Relaxed surfaces of Ba3Ga2O5Br2 (I4/mmm)

Miller indices refer to the conventional cell with roughly a = 4.1 Å, c = 26.7 Å. A slab's termination, or an adsorbate's site, needn't be the most stable one. Unless it was free, the lattice is the bulk crystal's, which may come from another functional.

A (001) slab (3 Ba, 2 Br, 2 Ga and 5 O atoms), relaxed in r2SCAN+rVV10:
12
Lattice="4.0085 0 0 0 4.0085 0 0 0 26.7044" pbc="T T F"
Br 0 0 7.857
Ba 2.004 2.004 9.4
O 2.004 0 11.191
O 0 2.004 11.191
Ga 0 0 11.489
O 0 0 13.352
Ba 2.004 2.004 13.352
Ga 0 0 15.216
O 2.004 0 15.514
O 0 2.004 15.514
Ba 2.004 2.004 17.304
Br 0 0 18.847

A (001) slab (6 Ba, 4 Br, 4 Ga and 10 O atoms), relaxed in r2SCAN+rVV10 with the first 14 atoms held:
24
Lattice="4.0085 0 0 0 4.0085 0 0 0 40.1087" pbc="T T F"
O 0 0 13.352
Ba 2.004 2.004 13.352
Ga 0 0 15.215
O 2.004 0 15.513
O 0 2.004 15.513
Ba 2.004 2.004 17.302
Br 0 0 18.804
Br 2.004 2.004 21.304
Ba 0 0 22.807
O 2.004 0 24.596
O 0 2.004 24.596
Ga 2.004 2.004 24.893
Ba 0 0 26.756
O 2.004 2.004 26.756
Br 0 0 7.857
Ba 2.004 2.004 9.4
O 2.004 0 11.191
O 0 2.004 11.191
Ga 0 0 11.489
Ga 2.004 2.004 28.62
O 2.004 0 28.918
O 0 2.004 28.918
Ba 0 0 30.708
Br 2.004 2.004 32.252
